Relaxed point defects in CsGaSeTe (C2/c)

Each is one defect in a periodic cell, named by the atoms that it adds and removes. Nearby atoms may have rearranged, and its site needn't be the most stable one. Unless it was free, the lattice is the bulk crystal's, which may come from another functional.

One interstitial Te atom (Cs16Ga16Se16Te17, charge -1, atomic moments summing to 0.6 μB), relaxed in r2SCAN:
65
Lattice="11.6499 0 0.0037 0 11.6506 0 -2.9061 0 17.3092" pbc="T T T"
Te 2.769 8.962 0.438
Te 10.799 8.058 1.34
Te 5.089 2.392 1.393
Te 1.73 0.133 1.644
Te 8.036 5.189 1.57
Cs 2.183 5.359 1.949
Cs 8.04 11.022 2.022
Cs 10.721 2.562 2.113
Cs 5.539 7.908 2.225
Ga 0.898 9.452 2.729
Ga 3.644 1.078 3.127
Ga 6.509 3.724 3.119
Ga 9.495 6.749 3.148
Se -0.663 10.913 4.236
Se 2.233 8.161 4.321
Se 5.038 11.127 4.31
Se 7.951 2.28 4.414
Se 2.229 2.493 4.475
Se 5.167 5.207 4.47
Se -0.691 5.323 4.469
Se 8.085 8.126 4.546
Ga 6.455 0.876 5.689
Ga 0.757 6.833 5.691
Ga 9.62 9.608 5.679
Ga 3.72 3.803 5.798
Cs -0.732 2.195 6.627
Cs 2.165 11.042 6.588
Cs 8.063 5.211 6.749
Cs 5.12 8.175 6.694
Te 8.01 11.053 7.228
Te 2.256 5.361 7.311
Te 5.107 2.294 7.434
Te -0.627 8.23 7.42
Te 3.526 9.417 9.944
Te 9.436 3.617 9.959
Te 0.652 0.648 10.072
Te 6.504 6.524 10.09
Cs 6.494 0.717 10.642
Cs 9.396 9.455 10.648
Cs 3.556 3.631 10.66
Cs 0.669 6.527 10.693
Ga -0.808 2.173 11.634
Ga 4.961 8.012 11.621
Ga 8.028 5.037 11.656
Ga 2.142 10.819 11.673
Se 6.421 9.448 12.893
Se 3.547 0.65 12.963
Se 9.405 0.747 12.952
Se 0.666 3.522 12.957
Se 6.549 3.633 12.955
Se 9.437 6.481 12.98
Se 3.608 6.56 12.984
Se 0.69 9.419 13.008
Ga -0.798 4.956 14.237
Ga 8.017 2.225 14.272
Ga 2.19 8.023 14.3
Ga 4.987 10.846 14.262
Cs -2.503 9.571 15.134
Cs 3.605 3.569 15.317
Cs 6.524 6.514 15.345
Cs 0.683 0.505 15.545
Te 6.465 0.752 15.815
Te 0.85 6.304 15.758
Te -2.211 3.592 15.983
Te 3.643 9.424 15.986

One interstitial Cs atom (Cs17Ga16Se16Te16, charge +1), relaxed in r2SCAN:
65
Lattice="11.6499 0 0.0037 0 11.6506 0 -2.9061 0 17.3092" pbc="T T T"
Cs 8.047 8.058 0.331
Te 11.41 7.637 1.348
Te 5.045 2.252 1.363
Te 8.302 4.698 1.522
Te 2.142 10.994 1.491
Cs 11.091 2.092 2.027
Cs 4.666 8.175 2.047
Cs 7.819 11.375 2.02
Cs 2.333 4.943 2.054
Ga 9.758 6.363 3.031
Ga 3.666 0.806 3.083
Ga 6.515 3.563 3.11
Ga 0.751 9.377 3.057
Se 8.145 7.892 4.039
Se 10.85 10.809 4.207
Se 2.24 2.192 4.439
Se 5.154 5.103 4.364
Se 5.068 10.971 4.372
Se 7.968 2.193 4.469
Se -0.591 4.989 4.473
Se 2.17 8.045 4.497
Ga 9.468 9.322 5.5
Ga 6.482 0.759 5.724
Ga 3.746 3.621 5.687
Ga 0.718 6.569 5.747
Cs -0.78 2.031 6.691
Cs 8.027 5.152 6.704
Cs 5.143 7.99 6.707
Cs 2.169 10.935 6.745
Te 7.969 10.765 7.129
Te 2.275 5.116 7.272
Te -0.828 7.988 7.303
Te 5.097 2.189 7.408
Te 9.49 3.644 9.914
Te 3.679 9.459 10.043
Te 0.729 0.768 10.073
Te 6.51 6.619 10.207
Cs 6.541 0.636 10.617
Cs 0.801 6.599 10.6
Cs 9.389 9.466 10.627
Cs 3.656 3.741 10.661
Ga -0.77 2.256 11.633
Ga 8.088 5.038 11.599
Ga 2.205 10.924 11.645
Ga 5.026 8.097 11.828
Se 3.613 0.812 12.869
Se 9.452 0.766 12.913
Se 6.617 3.577 12.876
Se 0.708 3.683 12.924
Se -2.111 6.515 12.878
Se 0.661 9.511 12.856
Se 3.634 6.709 13.229
Se 6.41 9.483 13.243
Ga 8.064 2.211 14.252
Ga -0.744 5.07 14.255
Ga 2.084 8.218 14.309
Ga 4.901 11.036 14.321
Cs 6.892 6.22 15.074
Cs 0.493 0.984 15.271
Cs 3.636 3.604 15.321
Cs -2.115 9.509 15.315
Te 6.532 0.772 15.868
Te 0.697 6.6 15.865
Te 3.004 10.105 15.923
Te -2.188 3.659 15.958

One interstitial Ga atom (Cs16Ga17Se16Te16, charge +3), relaxed in r2SCAN:
65
Lattice="11.6499 0 0.0037 0 11.6506 0 -2.9061 0 17.3092" pbc="T T T"
Ga 5.037 11.125 1.028
Te 4.992 2.151 1.227
Te 11.212 7.744 1.303
Te 2.337 10.823 1.341
Te 8.176 4.93 1.404
Cs 11.001 2.201 1.916
Cs 8.699 10.591 1.873
Cs 2.179 5.008 1.987
Cs 5.317 7.487 2.024
Ga 6.715 3.443 2.974
Ga 9.683 6.418 3.013
Ga 3.493 0.836 3.07
Ga 0.882 9.102 3.082
Se 5.249 10.87 3.694
Se 8.16 1.955 4.124
Se 5.174 4.779 4.239
Se 8.213 7.882 4.225
Se -0.434 10.721 4.272
Se 2.094 2.117 4.395
Se -0.605 4.967 4.374
Se 2.387 7.816 4.39
Ga 6.684 0.552 5.357
Ga 9.711 9.251 5.536
Ga 3.759 3.404 5.636
Ga 0.824 6.434 5.665
Cs 8.047 5.032 6.643
Cs -0.774 2.076 6.798
Cs 5.188 7.934 6.786
Cs 2.101 10.749 6.848
Te 8.077 10.719 6.982
Te 5.122 1.724 7.08
Te 2.357 4.949 7.208
Te -0.635 7.861 7.308
Te 9.358 3.766 9.983
Te 0.645 0.821 10.184
Te 3.575 9.557 10.161
Te 6.377 6.72 10.307
Cs 9.346 9.508 10.636
Cs 6.45 0.767 10.678
Cs 3.588 3.726 10.694
Cs 0.729 6.661 10.719
Ga -0.895 2.365 11.677
Ga 7.963 5.158 11.708
Ga 2.119 10.996 11.769
Ga 4.914 8.201 11.927
Se 9.324 0.866 12.949
Se 6.483 3.739 12.988
Se 0.594 3.79 12.968
Se 9.38 6.641 12.99
Se 3.455 0.852 13.119
Se 0.601 9.657 13.103
Se 6.301 9.588 13.34
Se 3.534 6.838 13.373
Ga 7.964 2.351 14.276
Ga -0.884 5.168 14.288
Ga 1.899 8.2 14.447
Ga 4.925 11.194 14.443
Cs 0.436 0.996 15.178
Cs 3.522 3.808 15.297
Cs -2.336 9.602 15.286
Cs 6.645 6.469 15.394
Te 6.427 1.001 15.958
Te -2.252 3.717 15.989
Te 0.48 6.691 15.982
Te 3.368 9.764 16.382

One interstitial Ga atom (Cs16Ga17Se16Te16, charge +1), relaxed in r2SCAN:
65
Lattice="11.6499 0 0.0037 0 11.6506 0 -2.9061 0 17.3092" pbc="T T T"
Ga 5.142 4.986 1.23
Te 5.326 2.056 1.349
Te 10.82 8.107 1.322
Te 8.126 4.946 1.494
Te 2.102 11.012 1.467
Cs 10.943 2.098 1.941
Cs 1.76 5.327 1.901
Cs 4.899 8.387 1.944
Cs 8.078 10.881 1.954
Ga 3.658 0.804 3.035
Ga 0.62 9.477 3.048
Ga 9.469 6.672 3.062
Ga 6.743 3.411 3.178
Se 2.213 2.296 4.224
Se 5.208 4.998 4.213
Se 2.093 8.05 4.321
Se 7.951 8.034 4.323
Se 5.071 11.006 4.35
Se 10.839 5.158 4.353
Se 10.877 10.916 4.392
Se 8.132 2.045 4.484
Ga 3.7 3.625 5.565
Ga 0.634 6.627 5.634
Ga 9.453 9.412 5.647
Ga 6.502 0.738 5.723
Cs -0.622 2.226 6.74
Cs 8.015 5.132 6.741
Cs 5.076 7.992 6.674
Cs 2.162 10.95 6.688
Te 2.229 5.146 7.12
Te 5.077 2.241 7.304
Te -0.766 8.021 7.335
Te 7.947 10.842 7.257
Te 9.499 3.633 9.972
Te 3.652 9.451 9.961
Te 0.737 0.71 10.105
Te 6.583 6.559 10.106
Cs 6.562 0.721 10.632
Cs 3.638 3.651 10.621
Cs 0.75 6.545 10.631
Cs 9.471 9.465 10.664
Ga -0.759 2.211 11.664
Ga 8.091 5.056 11.658
Ga 5.071 8.051 11.658
Ga 2.235 10.851 11.657
Se 6.618 3.636 12.942
Se -2.172 0.746 12.966
Se 3.653 0.666 12.954
Se 0.716 3.615 12.962
Se -2.158 6.516 12.977
Se 3.671 6.576 12.959
Se 0.77 9.449 12.972
Se 6.532 9.457 12.972
Ga 8.07 2.223 14.261
Ga -0.762 5.018 14.256
Ga 2.267 8.054 14.252
Ga 5.065 10.863 14.274
Cs 3.737 3.563 15.167
Cs 0.729 0.72 15.308
Cs 6.559 6.548 15.302
Cs -2.169 9.469 15.295
Te 6.572 0.721 15.825
Te 0.776 6.515 15.793
Te -2.176 3.624 15.975
Te 3.654 9.455 15.983

One interstitial Ga atom (Cs16Ga17Se16Te16, charge +2, atomic moments summing to 0.6 μB), relaxed in r2SCAN:
65
Lattice="11.6499 0 0.0037 0 11.6506 0 -2.9061 0 17.3092" pbc="T T T"
Ga 5.063 11.023 1.09
Te 4.999 2.151 1.313
Te 11.122 7.804 1.322
Te 8.146 4.922 1.448
Te 2.244 10.897 1.436
Cs 8.519 10.662 1.908
Cs 10.984 2.166 1.952
Cs 2.178 5.033 1.97
Cs 5.287 7.559 1.993
Ga 6.665 3.465 3.038
Ga 9.625 6.456 3.035
Ga 0.807 9.19 3.074
Ga 3.529 0.839 3.154
Se 5.131 10.899 4.066
Se 8.086 1.98 4.232
Se 5.155 4.86 4.284
Se 8.156 7.918 4.268
Se -0.535 10.766 4.306
Se 2.124 2.19 4.427
Se -0.639 5.009 4.371
Se 2.311 7.863 4.359
Ga 6.591 0.624 5.53
Ga 9.635 9.305 5.593
Ga 3.742 3.5 5.699
Ga 0.774 6.489 5.665
Cs 8.021 5.047 6.691
Cs 5.169 7.969 6.719
Cs -0.768 2.098 6.774
Cs 2.19 10.829 6.763
Te 8.052 10.778 7.096
Te 2.306 5.042 7.24
Te 5.135 1.951 7.251
Te -0.65 7.927 7.324
Te 9.394 3.73 9.983
Te 3.599 9.54 10.056
Te 0.667 0.807 10.15
Te 6.448 6.655 10.196
Cs 9.387 9.508 10.647
Cs 6.497 0.747 10.673
Cs 3.608 3.696 10.672
Cs 0.716 6.611 10.684
Ga -0.866 2.323 11.678
Ga 7.984 5.131 11.693
Ga 2.154 10.958 11.709
Ga 4.966 8.147 11.787
Se 3.518 0.799 13.047
Se 9.363 0.84 12.971
Se 0.608 3.741 12.986
Se 6.509 3.718 12.989
Se 9.384 6.609 12.999
Se 0.656 9.58 13.026
Se 3.571 6.715 13.151
Se 6.394 9.538 13.16
Ga 7.979 2.319 14.286
Ga -0.871 5.135 14.294
Ga 2.042 8.14 14.337
Ga 4.958 11.056 14.349
Cs 0.519 0.91 15.191
Cs 3.559 3.751 15.307
Cs -2.283 9.557 15.3
Cs 6.553 6.532 15.366
Te 6.456 0.877 15.901
Te 0.585 6.651 15.904
Te -2.263 3.71 15.999
Te 3.51 9.583 16.116

Se in place of one Cs atom (Cs15Ga16Se17Te16, charge +1), loosely relaxed in r2SCAN:
64
Lattice="11.6499 0 0.0037 0 11.6506 0 -2.9061 0 17.3092" pbc="T T T"
Te 11.05 7.834 1.288
Te 2.263 10.898 1.43
Te 7.988 5.215 1.462
Te 5.579 1.794 1.595
Cs 8.314 10.571 1.752
Cs 2.169 5.142 1.933
Cs 10.929 2.207 2.003
Cs 5.069 8.079 1.957
Ga 0.783 9.311 2.943
Ga 6.456 3.836 2.98
Ga 3.679 0.672 3.101
Ga 9.549 6.625 3.076
Se 7.766 1.872 3.971
Se -0.597 10.867 4.12
Se 2.254 2.24 4.2
Se 5.076 5.151 4.337
Se 2.168 7.943 4.348
Se 10.865 5.098 4.373
Se 8.079 8.083 4.373
Se 4.888 10.77 4.541
Ga 9.726 9.441 5.475
Ga 6.221 0.732 5.603
Ga 3.629 3.632 5.588
Ga 0.655 6.572 5.648
Se 9.371 1.927 5.935
Cs 4.877 7.844 6.819
Cs 1.865 11.321 6.778
Cs 8.162 5.223 6.853
Te 8.398 11.421 6.918
Te 2.114 5.026 7.191
Te 5.177 2.348 7.286
Te -0.663 8.139 7.329
Te 9.49 3.611 10.03
Te 3.662 9.534 10.001
Te 0.703 0.747 10.186
Te 6.588 6.585 10.156
Cs 6.579 0.772 10.718
Cs 3.598 3.625 10.693
Cs 0.72 6.519 10.661
Cs 9.507 9.495 10.755
Ga 8.09 5.038 11.71
Ga 5.059 8.09 11.692
Ga 2.219 10.905 11.718
Ga -0.771 2.236 11.759
Se 3.644 0.705 13.033
Se 6.59 3.66 13.027
Se -2.167 6.518 13.031
Se 3.651 6.591 12.971
Se 0.776 9.455 13.011
Se 6.529 9.49 13.013
Se -2.173 0.767 13.073
Se 0.701 3.637 13.068
Ga 8.047 2.245 14.339
Ga 2.238 8.031 14.295
Ga 5.061 10.891 14.326
Ga -0.763 5.062 14.354
Cs 6.553 6.554 15.291
Cs -2.154 9.467 15.335
Cs 0.76 0.729 15.367
Cs 3.662 3.648 15.362
Te 6.54 0.757 15.902
Te 0.769 6.546 15.904
Te -2.191 3.647 16.042
Te 3.632 9.454 15.994

Se in place of one Cs atom (Cs15Ga16Se17Te16, charge -1), loosely relaxed in r2SCAN:
64
Lattice="11.6499 0 0.0037 0 11.6506 0 -2.9061 0 17.3092" pbc="T T T"
Te 5.053 2.199 1.225
Te 10.931 7.978 1.232
Te 8.041 5.033 1.392
Te 2.107 10.951 1.394
Cs 2.227 5.153 1.939
Cs 5.073 8.016 1.945
Cs 7.977 10.878 1.899
Cs 10.915 2.186 2.06
Ga 3.613 0.814 2.936
Ga 6.494 3.558 2.935
Ga 9.547 6.537 2.942
Ga 0.635 9.415 2.952
Se 7.931 2.082 4.185
Se 2.195 2.25 4.236
Se -0.668 5.112 4.235
Se 8.009 7.878 4.243
Se 4.954 10.933 4.243
Se 10.816 10.86 4.202
Se 5.157 5.048 4.282
Se 2.127 8.082 4.3
Ga 6.374 0.786 5.457
Ga 9.515 9.295 5.461
Ga 3.685 3.61 5.557
Ga 0.683 6.606 5.564
Cs 8.33 4.611 6.679
Cs 4.987 7.875 6.66
Cs 1.672 11.28 6.729
Te 7.765 10.685 6.934
Te 2.192 5.112 7.125
Te 5.061 2.152 7.255
Te -0.781 7.978 7.261
Se 9.32 0.581 8.138
Te 3.711 9.57 9.969
Te 9.644 3.805 10.115
Te 6.646 6.622 10.135
Te 0.873 0.903 10.244
Cs 6.656 0.857 10.63
Cs 3.697 3.705 10.624
Cs 0.758 6.606 10.639
Cs 9.57 9.588 10.614
Ga 8.148 5.149 11.746
Ga 5.112 8.133 11.658
Ga 2.319 10.963 11.713
Ga -0.683 2.328 11.79
Se -2.122 0.837 13.038
Se 3.73 0.767 13.031
Se 6.651 3.715 13.01
Se 3.692 6.65 12.957
Se 0.824 9.529 12.974
Se 6.587 9.527 12.982
Se 0.772 3.737 13.108
Se -2.129 6.628 13.078
Ga 8.107 2.304 14.331
Ga 2.287 8.116 14.271
Ga 5.129 10.928 14.302
Ga -0.739 5.134 14.372
Cs 0.771 0.738 15.331
Cs 3.718 3.686 15.328
Cs 6.556 6.602 15.321
Cs -2.152 9.545 15.317
Te 6.615 0.775 15.877
Te 0.792 6.657 15.877
Te 3.703 9.495 15.988
Te -2.17 3.713 16.055

Se in place of one Cs atom (Cs15Ga16Se17Te16, charge -3), loosely relaxed in r2SCAN:
64
Lattice="11.6499 0 0.0037 0 11.6506 0 -2.9061 0 17.3092" pbc="T T T"
Te 5.065 2.185 1.213
Te 10.91 8.029 1.212
Te 8.055 5.032 1.405
Te 2.098 10.988 1.42
Cs 2.2 5.174 1.929
Cs 5.06 8.031 2
Cs 7.935 10.907 1.953
Cs 10.895 2.193 2.154
Ga 9.556 6.581 2.941
Ga 3.635 0.832 2.966
Ga 6.507 3.538 2.95
Ga 0.595 9.455 2.972
Se 7.919 2.089 4.236
Se 2.214 2.319 4.201
Se 5.15 5.063 4.247
Se -0.647 5.161 4.218
Se 8.024 7.922 4.234
Se 10.766 10.871 4.23
Se 2.111 8.119 4.287
Se 4.963 10.973 4.283
Ga 6.451 0.727 5.588
Ga 3.688 3.652 5.57
Ga 0.698 6.633 5.579
Ga 9.416 9.386 5.576
Cs 8.258 4.836 6.564
Cs 5.027 7.984 6.706
Cs 1.609 11.496 6.77
Te 2.276 5.22 7.129
Te 7.762 10.701 7.119
Te 5.057 2.193 7.266
Te -0.773 8.008 7.263
Se -1.059 2.17 7.436
Te 9.655 3.405 9.618
Te 3.622 9.523 10.033
Te 6.65 6.511 10.151
Te 0.818 0.686 10.277
Cs 6.614 0.82 10.598
Cs 3.63 3.645 10.64
Cs 0.616 6.5 10.615
Cs 9.491 9.544 10.609
Ga -0.812 2.278 11.631
Ga 5.115 8.028 11.598
Ga 8.34 4.839 11.708
Ga 2.259 10.885 11.825
Se 3.671 6.578 12.949
Se 9.431 0.827 13.016
Se 0.632 3.685 13.015
Se 6.546 9.457 12.986
Se 3.716 0.672 13.124
Se 6.485 3.628 13.11
Se 0.804 9.41 13.092
Se -2.147 6.679 13.171
Ga 7.979 2.25 14.344
Ga 2.284 7.982 14.33
Ga -0.78 5.139 14.36
Ga 5.142 10.846 14.373
Cs 0.673 0.769 15.281
Cs 3.671 3.617 15.337
Cs 6.573 6.516 15.269
Cs -2.131 9.517 15.345
Te 6.656 0.638 15.982
Te -2.192 3.645 16.034
Te 0.88 6.46 15.958
Te 3.699 9.394 16.027

Se in place of one Cs atom (Cs15Ga16Se17Te16, charge -2, atomic moments summing to 0.6 μB), relaxed in r2SCAN:
64
Lattice="11.6499 0 0.0037 0 11.6506 0 -2.9061 0 17.3092" pbc="T T T"
Te 5.022 2.226 1.204
Te 10.936 7.961 1.192
Te 8.028 5.001 1.361
Te 2.074 10.97 1.361
Cs 7.931 10.897 1.919
Cs 2.223 5.167 1.953
Cs 5.062 8.017 1.974
Cs 10.897 2.179 2.087
Ga 3.59 0.821 2.916
Ga 6.481 3.548 2.936
Ga 9.531 6.53 2.901
Ga 0.604 9.423 2.925
Se 7.903 2.064 4.181
Se 2.185 2.292 4.196
Se -0.66 5.12 4.19
Se 8.01 7.865 4.196
Se 10.756 10.841 4.16
Se 4.929 10.958 4.207
Se 5.154 5.051 4.28
Se 2.096 8.098 4.282
Ga 6.397 0.714 5.495
Ga 9.412 9.34 5.487
Ga 3.677 3.617 5.557
Ga 0.663 6.614 5.55
Cs 4.981 7.94 6.629
Cs 8.385 4.532 6.699
Cs 1.447 11.414 6.779
Te 7.68 10.627 6.97
Te 2.192 5.137 7.115
Te 5.038 2.141 7.238
Te -0.819 7.972 7.223
Se 9.718 0.785 8.172
Te 3.686 9.587 9.995
Te 9.58 3.802 10.137
Te 6.652 6.591 10.148
Te 0.885 0.871 10.269
Cs 6.83 0.884 10.462
Cs 9.618 9.691 10.489
Cs 3.69 3.652 10.613
Cs 0.723 6.602 10.624
Ga 5.113 8.123 11.63
Ga -0.708 2.308 11.766
Ga 8.163 5.167 11.799
Ga 2.34 10.988 11.766
Se 3.696 6.635 12.942
Se 6.645 3.706 13.041
Se 0.858 9.51 13.016
Se 6.603 9.499 12.968
Se 3.8 0.736 13.087
Se -2.131 0.832 13.058
Se 0.738 3.719 13.116
Se -2.136 6.665 13.149
Ga 2.295 8.068 14.292
Ga 5.202 10.901 14.339
Ga 8.095 2.286 14.353
Ga -0.736 5.14 14.394
Cs 0.779 0.737 15.327
Cs 3.713 3.675 15.332
Cs 6.549 6.588 15.325
Cs -2.135 9.534 15.329
Te 6.668 0.741 15.944
Te 0.837 6.595 15.925
Te 3.738 9.452 15.983
Te -2.164 3.7 16.063

Se in place of one Ga atom (Cs16Ga15Se17Te16, charge +3), relaxed in r2SCAN:
64
Lattice="11.6499 0 0.0037 0 11.6506 0 -2.9061 0 17.3092" pbc="T T T"
Te 5.108 2.181 1.306
Te 10.982 7.953 1.289
Te 8.027 5.084 1.485
Te 2.228 10.864 1.459
Cs 2.231 5.062 2.047
Cs 8.042 10.897 1.999
Cs 10.936 2.108 2.099
Cs 5.149 7.974 2.085
Ga 3.728 0.74 3.01
Ga 6.515 3.576 3.029
Ga 9.56 6.578 3.018
Ga 0.701 9.371 3.015
Se 2.248 2.158 4.295
Se 7.983 2.152 4.313
Se 5.1 5.04 4.329
Se -0.69 5.1 4.309
Se 2.173 7.969 4.323
Se 8.076 7.997 4.295
Se -0.714 10.846 4.3
Se 5.144 10.928 4.305
Ga 6.524 0.751 5.627
Ga 3.695 3.564 5.625
Ga 0.696 6.572 5.627
Ga 9.531 9.39 5.62
Cs -0.707 2.155 6.52
Cs 8.014 5.079 6.533
Cs 2.207 10.9 6.512
Cs 5.117 7.995 6.572
Te 2.171 5.048 7.194
Te 8.049 10.915 7.189
Te 5.098 2.157 7.334
Te -0.719 7.982 7.338
Te 3.578 9.552 9.937
Te 6.588 6.572 10.029
Te 9.504 3.672 10.083
Te 0.627 0.664 10.154
Cs 6.456 0.687 10.499
Cs 3.625 3.682 10.516
Cs 0.778 6.622 10.545
Cs 9.39 9.444 10.484
Ga 5.08 8.127 11.598
Se -0.773 2.204 11.727
Ga 7.943 5.161 11.74
Ga 2.257 10.846 11.778
Se 6.495 3.669 12.909
Se 3.707 6.614 12.86
Se 6.518 9.512 12.926
Se 3.594 0.754 13.002
Se 9.346 0.805 12.998
Se 9.362 6.664 12.982
Se 0.714 9.454 12.98
Se 0.941 4.308 13.794
Ga 2.35 8.115 14.128
Ga 5.022 10.873 14.236
Ga 7.918 2.358 14.299
Ga -1.213 5.172 14.425
Cs 0.679 0.796 15.489
Cs 6.356 6.717 15.452
Cs -2.102 9.404 15.478
Cs 4.012 3.397 15.601
Te 1.085 6.194 15.58
Te 6.75 0.542 15.744
Te 3.556 9.516 15.947
Te -2.494 3.766 16.099

Se in place of one Ga atom (Cs16Ga15Se17Te16, charge +1), relaxed in r2SCAN:
64
Lattice="11.6499 0 0.0037 0 11.6506 0 -2.9061 0 17.3092" pbc="T T T"
Te 5.097 2.192 1.319
Te 10.941 8.001 1.321
Te 8.015 5.09 1.485
Te 2.187 10.912 1.483
Cs 2.191 5.104 1.98
Cs 8.017 10.93 1.983
Cs 10.898 2.159 2.081
Cs 5.11 8.022 2.079
Ga 3.689 0.779 3.024
Ga 6.505 3.59 3.033
Ga 9.523 6.601 3.028
Ga 0.686 9.409 3.034
Se 2.216 2.19 4.32
Se 7.977 2.184 4.338
Se -0.719 5.13 4.328
Se 5.091 5.063 4.329
Se 2.158 8.004 4.338
Se 8.047 8.012 4.321
Se -0.728 10.883 4.328
Se 5.101 10.963 4.329
Ga 6.506 0.778 5.636
Ga 3.686 3.59 5.628
Ga 0.683 6.601 5.636
Ga 9.513 9.414 5.629
Cs -0.719 2.172 6.645
Cs 8.002 5.105 6.649
Cs 5.106 8.004 6.656
Cs 2.184 10.928 6.656
Te 2.178 5.084 7.186
Te 8.006 10.913 7.182
Te 5.093 2.185 7.332
Te -0.738 8.006 7.332
Te 9.473 3.641 9.98
Te 3.667 9.48 9.985
Te 0.788 0.772 10.111
Te 6.595 6.613 10.111
Cs 6.522 0.682 10.603
Cs 3.697 3.687 10.575
Cs 0.775 6.579 10.571
Cs 9.488 9.539 10.571
Ga -0.81 2.173 11.633
Ga 7.998 5.013 11.629
Ga 5.067 8.075 11.691
Ga 2.257 10.89 11.682
Se 0.752 3.547 12.929
Se 9.374 6.575 12.925
Se 3.647 0.709 13.003
Se 9.458 0.738 12.975
Se 6.564 3.632 12.968
Se 3.653 6.582 12.97
Se 0.757 9.478 12.955
Se 6.536 9.465 13.013
Ga 8.003 2.181 14.239
Ga 2.281 8.112 14.215
Se -0.763 5.064 14.288
Ga 5.054 10.879 14.307
Cs 0.76 0.659 15.388
Cs 3.689 3.623 15.389
Cs 6.489 6.581 15.394
Cs -2.203 9.519 15.387
Te 6.553 0.737 15.875
Te 0.833 6.68 15.905
Te -2.286 3.53 16.037
Te 3.627 9.459 16.004

Se in place of one Ga atom (Cs16Ga15Se17Te16, charge +2, atomic moments summing to 0.6 μB), loosely relaxed in r2SCAN:
64
Lattice="11.6499 0 0.0037 0 11.6506 0 -2.9061 0 17.3092" pbc="T T T"
Te 5.112 2.173 1.327
Te 10.977 7.951 1.316
Te 8.015 5.07 1.475
Te 2.222 10.87 1.46
Cs 2.228 5.07 1.984
Cs 5.112 7.956 2.017
Cs 8.02 10.891 1.981
Cs 10.922 2.115 2.065
Ga 3.719 0.737 3.019
Ga 6.514 3.577 3.039
Ga 9.546 6.56 3.018
Ga 0.7 9.382 3.021
Se 7.977 2.15 4.326
Se 2.241 2.158 4.304
Se 5.086 5.035 4.331
Se -0.695 5.097 4.316
Se 2.159 7.959 4.319
Se 8.074 7.989 4.3
Se 10.923 10.843 4.315
Se 5.138 10.926 4.314
Ga 6.524 0.742 5.639
Ga 3.682 3.567 5.638
Ga 0.699 6.558 5.637
Ga 9.514 9.392 5.635
Cs -0.725 2.152 6.594
Cs 8.005 5.073 6.574
Cs 5.109 7.988 6.609
Cs 2.197 10.885 6.553
Te 2.172 5.048 7.215
Te 8.032 10.903 7.207
Te 5.098 2.155 7.327
Te -0.729 7.973 7.324
Te 3.642 9.539 9.939
Te 9.589 3.834 10.029
Te 6.61 6.605 10.033
Te 0.823 0.735 10.066
Cs 6.527 0.712 10.571
Cs 3.644 3.711 10.581
Cs 0.799 6.642 10.594
Cs 9.463 9.523 10.559
Ga 5.116 8.125 11.609
Se -0.706 2.246 11.688
Ga 7.979 5.174 11.726
Ga 2.275 10.854 11.739
Se 6.543 3.66 12.902
Se 3.733 6.616 12.868
Se 3.613 0.73 13.013
Se 9.319 6.697 13.036
Se 0.728 9.473 12.972
Se 6.53 9.511 12.97
Se 9.378 0.782 13.077
Se 0.733 4.08 13.485
Ga 2.307 8.065 14.139
Ga 7.933 2.305 14.317
Ga 5.006 10.852 14.276
Ga -1.189 5.176 14.411
Cs 0.675 0.778 15.433
Cs 6.362 6.675 15.422
Cs -2.13 9.457 15.444
Cs 3.941 3.452 15.49
Te 1.046 6.129 15.548
Te 6.628 0.604 15.826
Te 3.524 9.472 15.971
Te -2.506 3.782 16.093

Te in place of one Cs atom (Cs15Ga16Se16Te17, charge +1), loosely relaxed in r2SCAN:
64
Lattice="11.6499 0 0.0037 0 11.6506 0 -2.9061 0 17.3092" pbc="T T T"
Te 4.49 2.972 1.378
Te 8.117 5.031 1.416
Te 0.088 7.373 1.404
Te 2.148 11.006 1.413
Cs 10.805 2.036 1.769
Cs 4.765 7.672 1.884
Cs 7.893 10.85 1.91
Te 1.644 4.609 2.698
Ga 3.557 1.019 2.878
Ga 9.749 6.462 2.883
Ga 6.424 3.807 3.046
Ga 0.914 9.337 3.058
Se 7.865 2.212 4.138
Se 8.246 7.859 4.115
Se 10.946 10.775 4.12
Se 4.937 11.17 4.137
Se 2.188 2.514 4.378
Se -0.396 5.116 4.395
Se 5.255 5.254 4.569
Se 2.347 8.178 4.599
Ga 6.44 0.829 5.5
Ga 9.551 9.363 5.482
Ga 3.812 3.801 5.791
Ga 0.884 6.744 5.818
Cs -0.866 2.031 6.684
Cs 5.262 8.145 6.746
Cs 8.066 5.067 6.764
Cs 2.15 11.022 6.764
Te 7.981 10.898 6.965
Te 5.087 2.134 7.324
Te -0.811 8.012 7.319
Te 2.261 5.17 7.374
Te 9.476 3.616 9.977
Te 3.644 9.462 9.971
Te 0.718 0.731 10.093
Te 6.556 6.55 10.086
Cs 6.568 0.703 10.655
Cs 3.648 3.635 10.703
Cs 0.723 6.561 10.691
Cs 9.444 9.481 10.659
Ga -0.772 2.207 11.681
Ga 8.043 5.042 11.658
Ga 5.058 8.04 11.665
Ga 2.221 10.878 11.659
Se 3.624 0.682 12.979
Se 9.467 0.744 12.985
Se 0.689 3.624 12.971
Se 6.58 3.633 12.965
Se 9.449 6.508 12.957
Se 3.653 6.585 12.979
Se 6.507 9.446 12.988
Se 0.76 9.479 12.972
Ga 8.064 2.239 14.282
Ga -0.801 5.028 14.261
Ga 2.206 8.034 14.27
Ga 5.018 10.848 14.28
Cs 0.728 0.745 15.334
Cs 3.637 3.656 15.29
Cs 6.58 6.541 15.328
Cs -2.165 9.453 15.285
Te 6.529 0.706 15.817
Te 0.699 6.531 15.802
Te -2.194 3.637 15.982
Te 3.607 9.439 15.992
